Relaxed structures: amorphous Ti56Ta22Ba17Nb5 oxide

A learned potential made each cell by melting and quenching, and DFT then relaxed it at 0 K.

A cell of the glass, with its volume free (Ba6NbO64Ta7Ti19), relaxed in r2SCAN+rVV10:
97
Lattice="10.9563 0 0 0 10.9563 0 0 0 10.9563" pbc="T T T"
O 7.646 2.851 0.04
O 2.793 3.978 0.101
Ta 7.111 6.961 0.185
O 8.874 7.646 0.233
O 2.559 6.618 0.273
O 7.796 0.142 0.364
Ti 4.105 7.437 0.645
O 2.172 1.146 0.75
Ti 0.607 0.005 0.878
O 9.983 9.855 0.86
Ba 4.907 10.755 0.949
O 4.629 2.34 1.176
O 6.224 8.25 1.229
Ti 8.061 1.753 1.281
O 9.985 1.412 1.506
Ta 2.885 2.761 1.47
O 7.463 5.57 1.465
O 0.13 7.367 1.632
O 3.514 8.832 1.962
O 4.162 6.503 2.538
O 6.842 1.072 2.624
O 8.693 3.19 2.716
Ba 8.046 9.513 2.689
O 0.904 10.539 2.716
O 1.236 2.697 2.755
Ti 10.343 2.346 3.018
O 6.072 3.824 3.047
O 3.374 3.948 3.133
Ti 7.843 4.875 3.061
Ti 0.005 6.848 3.349
O 1.111 5.421 3.396
O 9.382 5.782 3.429
Ti 3.602 8.17 3.582
O 4.276 1.252 3.736
Ti 5.921 2.081 3.811
Ta 4.769 5.206 3.832
O 6.489 6.088 3.993
O 10.182 8.714 3.991
O 1.659 7.87 4.071
O 5.33 8.821 4.128
O 10.166 1.06 4.233
Ti 1.772 3.974 4.223
Ta 0.905 9.696 4.388
O 2.898 9.858 4.484
O 10.818 3.478 4.832
O 7.846 7.988 4.945
Ti 3.077 0.731 5.034
O 4.249 6.636 5.071
O 7.993 4.287 5.206
Ti 6.058 7.596 5.197
O 6.798 1.72 5.369
O 2.287 2.412 5.355
O 5.08 3.83 5.354
O 10.481 6.65 5.472
O 1.169 0.276 5.618
Ti 9.724 4.914 5.581
O 2.246 4.741 5.842
Ti 10.914 1.819 5.855
Ta 9.455 8.345 5.983
O 8.71 10.148 6.186
Ti 6.597 3.684 6.32
O 0.286 9.039 6.313
O 3.85 0.511 6.578
O 9.345 1.843 6.655
Ti 7.861 0.596 6.912
Ba 1.889 6.986 6.905
O 5.937 7.87 7.055
Ti 2.351 3.381 7.206
O 9.927 4.694 7.232
O 6.478 5.215 7.284
O 6.189 10.608 7.369
O 0.919 2.295 7.523
O 8.809 7.359 7.452
O 3.553 8.867 7.689
Ti 5.041 1.189 7.806
O 6.533 2.387 7.778
O 3.829 2.689 8.019
Ti 7.252 6.713 8.139
Ba 1.603 10.632 8.42
O 2.025 4.762 8.5
Ta 5.146 9.177 8.5
O 8.392 0.526 8.641
O 4.635 0.134 9.226
Ba 9.543 3.136 9.182
O 9.995 9.211 9.303
O 6.678 8.088 9.368
O 7.604 5.702 9.592
O 0.551 6.957 9.59
Ba 5.467 3.853 10.047
O 10.737 0.744 10.13
Ti 9.223 10.674 10.078
Nb 1.491 5.345 10.243
O 4.334 8.707 10.222
O 0.101 4.463 10.887
O 5.25 6.205 10.862
Ta 10.729 8.204 10.858
O 1.294 9.513 10.908

A cell of the glass, with its volume free (Ba5Nb2O68Ta8Ti19), relaxed in r2SCAN+rVV10:
102
Lattice="11.1479 0 0 0 11.1479 0 0 0 11.1479" pbc="T T T"
O 2.288 4.687 0.08
Ti 3.14 2.743 0.239
O 7.783 2.946 0.194
O 4.94 3.289 0.271
O 10.657 5.39 0.344
O 9.975 0.706 0.367
Ba 5.716 5.97 0.361
O 6.759 8.368 0.351
Ta 2.262 8.74 0.446
O 0.797 9.933 0.641
O 9.801 8.289 0.798
Ta 9.506 2.478 0.932
O 3.966 9.801 0.964
O 0.183 3.013 1.142
Ti 10.116 10.222 1.325
O 7.922 10.294 1.332
O 3.077 2.668 2.03
O 7.739 6.636 2.01
O 5.818 1.523 2.208
O 6.563 4.188 2.203
O 2.561 8.072 2.211
Ti 7.12 8.4 2.21
O 8.649 1.485 2.407
Ti 4.99 3.301 2.425
O 9.166 3.845 2.485
O 4.186 5.133 2.52
O 5.331 7.673 2.479
Ti 7.059 0.383 2.605
Ti 4.308 9.282 2.781
O 10.579 10.633 2.883
O 5.97 10.018 3.023
Ba 0.508 4.956 3.05
Ti 7.882 5.159 3.079
Ba 1.46 1.092 3.554
O 8.325 8.69 3.617
O 0.182 7.959 3.693
O 2.782 10.045 3.686
Ti 4.388 6.328 3.843
Ti 8.871 2.439 4.108
O 9.362 6.024 4.081
O 6.333 5.929 4.243
O 2.414 6.415 4.156
Ta 2.02 8.245 4.171
O 10.545 2.46 4.316
O 4.944 3.188 4.251
O 7.555 0.767 4.415
Ti 9.643 7.738 4.391
O 4.095 8.183 4.547
O 7.727 3.874 4.702
O 1.731 3.736 5.231
Ti 6.132 4.51 5.395
O 4.28 5.254 5.436
Ti 3.472 3.451 5.562
O 3.317 1.574 5.944
O 1.665 8.594 6.054
Ti 7.565 0.558 6.194
O 9.949 7.946 6.211
O 8.658 2.043 6.296
O 0.51 5.865 6.503
O 5.316 3.138 6.646
O 8.297 10.113 6.613
O 5.855 0.335 6.738
Ti 1.171 4.238 7.073
O 6.289 5.391 7.127
Ti 4.48 1.382 7.321
Ta 0.584 7.593 7.311
Ba 4.308 8.694 7.312
O 3.01 3.923 7.387
O 0.069 2.876 7.468
O 9.002 4.525 7.834
O 7.823 7.508 7.793
Ta 9.139 8.97 7.845
O 11.017 9.391 7.941
Ta 9.418 2.384 8.117
Ti 4.985 4.289 8.159
O 2.148 7.312 8.322
O 3.755 0.135 8.412
O 9.768 0.648 8.352
Nb 7.806 5.693 8.449
O 7.551 2.121 8.763
O 10.299 7.236 8.78
O 4.794 2.545 8.953
O 0.985 4.977 9.013
O 4.076 5.613 9.064
Ba 0.888 0.231 9.426
O 6.461 4.458 9.39
O 5.61 9.572 9.521
O 8.548 9.542 9.571
Ta 2.443 6.117 9.931
O 2.765 9.574 9.892
O 10.028 2.985 10.023
O 1.696 2.555 10.087
Ta 6.384 2.382 10.232
O 8.308 6.23 10.225
Ti 4.203 10.685 10.224
Ti 0.525 3.829 10.495
Ti 7.079 9.872 10.608
O 6.173 0.551 10.692
Nb 10.078 6.942 10.734
O 1.022 7.383 10.758
O 3.435 0.989 11.005
O 3.507 7.272 10.977

A cell of the glass, with its volume free (Ba6NbO64Ta7Ti19), relaxed in r2SCAN+rVV10:
97
Lattice="10.8651 0 0 0 10.8651 0 0 0 10.8651" pbc="T T T"
O 2.031 6.546 0.076
Ta 2.019 4.691 0.185
O 9.263 9.932 0.162
O 2.153 2.602 0.349
Ta 4.774 2.708 0.502
Ti 2.609 8.422 0.51
O 10.01 2.171 0.779
O 0.412 8.748 0.792
O 3.989 4.442 1.128
O 6.632 6.572 1.184
O 6.333 2.819 1.318
Ti 4.846 6.162 1.292
Ti 2.396 0.808 1.444
O 10.329 6.389 1.372
Ba 8.264 4.437 1.546
Ta 9.517 8.19 1.487
O 5.46 10.465 1.527
O 8.045 0.691 1.701
O 3.807 7.514 1.703
O 2.574 9.855 1.742
O 3.91 1.755 1.992
O 7.623 8.899 2.078
O 1.587 4.652 2.154
Ti 6.856 10.506 2.689
O 1.374 1.149 2.831
Ti 0.233 5.607 2.856
O 8.658 6.925 3.033
O 9.976 9.085 3.189
Ti 6.811 7.616 3.318
O 5.679 6.052 3.438
Ba 9.71 1.579 3.482
O 9.983 4.456 3.637
Ba 2.793 3.13 3.884
O 5.984 9.165 3.946
O 0.524 6.988 4.017
O 7.282 0.716 4.174
Ba 1.533 9.711 4.176
O 5.461 3.234 4.6
Ta 9.621 7.621 4.683
O 3.334 5.601 4.877
O 3.669 8.609 5.004
O 8.189 3.003 5.078
O 7.687 7.711 5.084
Ta 5.317 5.071 5.212
Ti 6.605 1.964 5.378
O 5.23 0.629 5.729
O 2.115 1.567 5.836
Ti 9.17 4.359 5.811
O 7.118 5.33 5.782
O 10.041 9.06 5.832
Ti 5.031 9.674 5.8
O 0.021 3.504 6.017
O 9.71 6.205 5.962
Ti 3.219 7.086 5.956
O 5.151 6.843 6.097
O 9.997 0.912 6.185
O 1.642 8.057 6.535
Nb 0.637 1.912 6.816
Ti 6.887 7.148 6.789
O 4.499 4.378 6.916
O 6.233 8.898 6.85
O 6.657 2.519 7.237
Ti 9.874 10.212 7.21
O 3.736 9.92 7.316
O 8.805 4.199 7.601
O 0.953 10.615 7.612
Ba 4.047 1.812 7.843
O 3.348 6.754 7.847
Ti 2.168 9.219 7.82
O 8.177 10.274 7.76
O 6.271 5.721 8.261
O 7.93 7.518 8.295
O 1.201 2.392 8.52
Ti 4.299 5.377 8.522
Ta 7.202 3.727 8.671
Ba 10.331 6.258 8.834
O 10.051 9.004 8.766
O 2.992 4.429 9.401
Ta 8.085 9.276 9.426
O 10.08 0.795 9.491
O 5.44 3.528 9.585
O 1.631 8.802 9.556
O 7.986 2.542 9.865
O 6.334 8.587 9.921
O 7.928 5.154 9.995
Ti 6.841 6.661 10.003
O 7.135 0.026 10.058
Ti 0.198 9.929 10.149
O 4.546 1.037 10.313
Ti 0.495 2.185 10.305
O 0.338 4.178 10.339
O 4.96 6.227 10.276
O 3.911 9.156 10.382
Ti 5.365 10.233 10.639
O 1.321 0.428 10.723
O 8.591 7.629 10.666
Ti 8.668 1.092 10.852

A cell of the glass, with its volume free (Ba6Nb2O69Ta8Ti19), relaxed in r2SCAN+rVV10:
104
Lattice="11.0848 0 0 0 11.0848 0 0 0 11.0848" pbc="T T T"
O 8.451 1.858 0.132
Ta 9.082 3.655 0.269
O 1.335 10.966 0.349
O 6.266 6.249 0.388
Ti 7.004 8.15 0.441
Ba 3.084 2.148 0.608
Ti 2.623 9.848 0.593
O 10.331 8.061 0.655
O 5.935 1.254 0.811
O 7.372 9.956 0.818
O 7.012 3.974 0.98
Ba 3.648 6.435 0.957
O 9.181 5.361 1.327
O 5.35 8.565 1.379
Ta 5.557 10.521 1.364
O 0.874 5.972 1.596
O 2.273 8.543 1.811
Ba 10.112 10.637 1.842
Ti 7.253 2.11 1.858
Ti 7.283 5.665 2.005
Ti 10.42 6.825 2.027
O 3.608 10.96 1.955
O 7.842 7.442 2.063
O 9.015 2.921 2.187
O 2.822 4.245 2.153
O 0.259 3.291 2.994
O 5.66 5.728 3.046
O 7.74 0.885 3.07
Nb 1.363 4.759 3.078
O 5.946 2.689 3.206
O 10.989 8.129 3.173
O 5.599 10.713 3.302
O 1.49 10.489 3.529
O 7.831 4.786 3.649
Ti 9.601 3.977 3.669
O 10.465 5.612 3.668
Ti 1.727 8.44 3.656
O 2.739 1.769 3.788
Nb 3.624 11.012 3.989
O 2.128 6.497 4.099
O 3.571 9.168 4.195
Ta 5.881 4.296 4.374
Ba 6.221 8.257 4.352
Ti 6.514 1.188 4.579
O 10.075 10.895 4.644
O 4.078 4.238 4.869
O 1.599 4.22 5.14
O 4.851 0.841 5.238
Ti 0.812 10.645 5.246
Ti 2.194 2.38 5.378
O 9.697 3.567 5.396
O 8.644 8.551 5.41
O 1.157 8.829 5.362
O 6.832 2.866 5.536
O 4.282 6.9 5.639
O 7.403 0.017 5.68
O 2.549 0.196 5.824
Ta 2.895 5.635 5.784
O 0.526 1.727 5.882
O 6.291 5.248 6.031
Ba 10.425 6.705 6.062
Ta 9.031 10.202 6.082
O 10.958 10.16 6.875
O 3.19 2.473 6.959
Ti 10.372 2.738 6.993
Ti 7.368 3.97 7.135
O 1.776 6.522 7.097
O 6.535 7.784 7.068
Ti 5.178 6.573 7.288
O 3.898 5.03 7.425
O 8.612 2.673 7.538
O 8.368 5.611 7.482
Ti 3.317 0.626 7.668
O 0.084 4.236 7.704
O 4.655 10.455 7.941
O 8.983 10.934 7.916
O 9.219 8.189 8.057
O 3.95 7.759 8.16
O 6.072 3.468 8.313
Ti 7.738 7.11 8.303
O 1.872 0.04 8.498
O 10.82 1.66 8.564
Ti 4.038 3.412 8.579
Ta 10.929 10.896 8.635
Ti 2.147 7.492 8.75
O 6.134 6.046 8.879
O 0.697 8.64 8.878
Ba 7.005 0.931 9.148
O 4.187 1.664 9.057
Ti 4.554 9.244 9.3
O 2.285 3.529 9.371
Ta 0.764 4.655 9.418
O 10.742 6.272 9.508
O 2.141 6.038 9.816
Ta 10.117 8.064 9.845
O 6.163 8.71 9.787
O 8.139 4.295 9.853
O 10.05 10.065 10.111
O 8.27 7.422 10.219
O 2.961 8.572 10.221
O 4.642 4.114 10.344
Ti 6.326 4.77 10.263
O 10.933 3.716 10.785
O 4.391 10.495 10.808

A cell of the glass, with its volume free (Ba6Nb2O64Ta6Ti19), relaxed in r2SCAN+rVV10:
97
Lattice="10.8915 0 0 0 10.8915 0 0 0 10.8915" pbc="T T T"
O 5.918 3.462 0.066
O 7.652 6.745 0.313
Ti 1.626 10.041 0.351
O 5.237 8.079 0.53
Ba 3.061 3.489 0.573
O 1.517 0.873 0.802
Ta 10.198 2.257 0.991
Ba 6.765 10.382 1.017
O 4.684 5.677 1.22
O 1.828 5.769 1.2
Ta 3.218 6.915 1.209
O 0.021 9.328 1.155
Ti 6.238 6.748 1.433
Ti 7.176 3.337 1.529
O 2.559 8.818 1.459
Ba 10.097 5.717 1.569
O 0.829 2.934 2.245
O 6.405 1.923 2.295
O 8.988 3.086 2.267
O 7.125 5.028 2.355
O 10.391 0.752 2.473
O 3.486 1.75 2.578
Ti 1.639 1.406 2.689
O 4.572 10.105 2.858
O 6.642 7.689 3.023
Ta 10.509 9.667 2.971
O 8.643 9.527 3.102
O 3.515 7.327 3.157
Ti 3.171 9.094 3.276
O 1.622 10.362 3.263
O 0.097 7.868 3.574
Nb 4.88 1.068 3.776
O 0.214 5.03 3.822
O 5.329 5.482 4.145
O 8.88 6.289 4.148
O 6.583 10.768 4.12
O 2.86 4.147 4.236
Ti 7.17 5.548 4.244
Ti 7.075 9.061 4.249
Ba 8.706 1.585 4.482
O 1.356 1.73 4.551
O 5.691 2.376 4.857
O 3.616 0.672 5.013
Ta 1.041 3.749 5.026
Ta 10.617 6.52 5.003
O 10.654 10.354 5.021
Ti 3.926 5.232 5.15
O 2.774 9.223 5.203
Ti 1.733 0.017 5.297
O 7.513 4.156 5.476
O 5.653 8.731 5.634
O 8.338 8.813 5.686
O 10.348 3.108 5.77
O 6.964 6.536 5.942
O 1.134 5.505 5.976
O 3.505 6.755 6.2
O 0.186 8.039 6.189
Ti 6.306 2.928 6.529
O 4.632 4.13 6.53
Ti 3.916 8.428 6.507
Ti 9.877 9.359 6.531
O 2.02 3.224 6.741
O 9.644 5.827 6.68
O 7.082 1.372 6.811
O 1.534 0.226 7.048
Ti 7.996 5.421 7.04
Ti 6.764 8.136 7.095
O 4.396 0.09 7.573
O 9.737 0.103 7.675
O 7.24 9.735 7.79
Ta 3.476 3.234 7.939
O 2.919 8.889 8.001
O 7.598 3.872 8.059
O 5.205 7.946 8.073
Ba 10.74 2.549 8.236
Ti 6.175 0.253 8.27
O 5.357 2.518 8.295
O 7.611 6.799 8.308
O 9.717 8.541 8.294
Ba 1.278 6.746 8.375
Ti 2.809 10.839 8.416
O 2.717 1.781 8.986
O 3.058 4.587 9.029
Nb 9.815 10.224 9.403
O 0.804 9.999 9.527
O 7.206 1.121 9.582
Ti 6.973 2.915 9.603
Ti 8.672 7.423 9.739
Ti 4.399 8.642 9.689
O 5.626 10.041 9.7
O 10.094 6.502 9.996
O 3.097 7.373 10.209
O 3.218 10.148 10.178
O 9.814 0.876 10.541
O 8.592 9.199 10.453
O 0.169 3.397 10.732
O 8.387 3.07 10.849
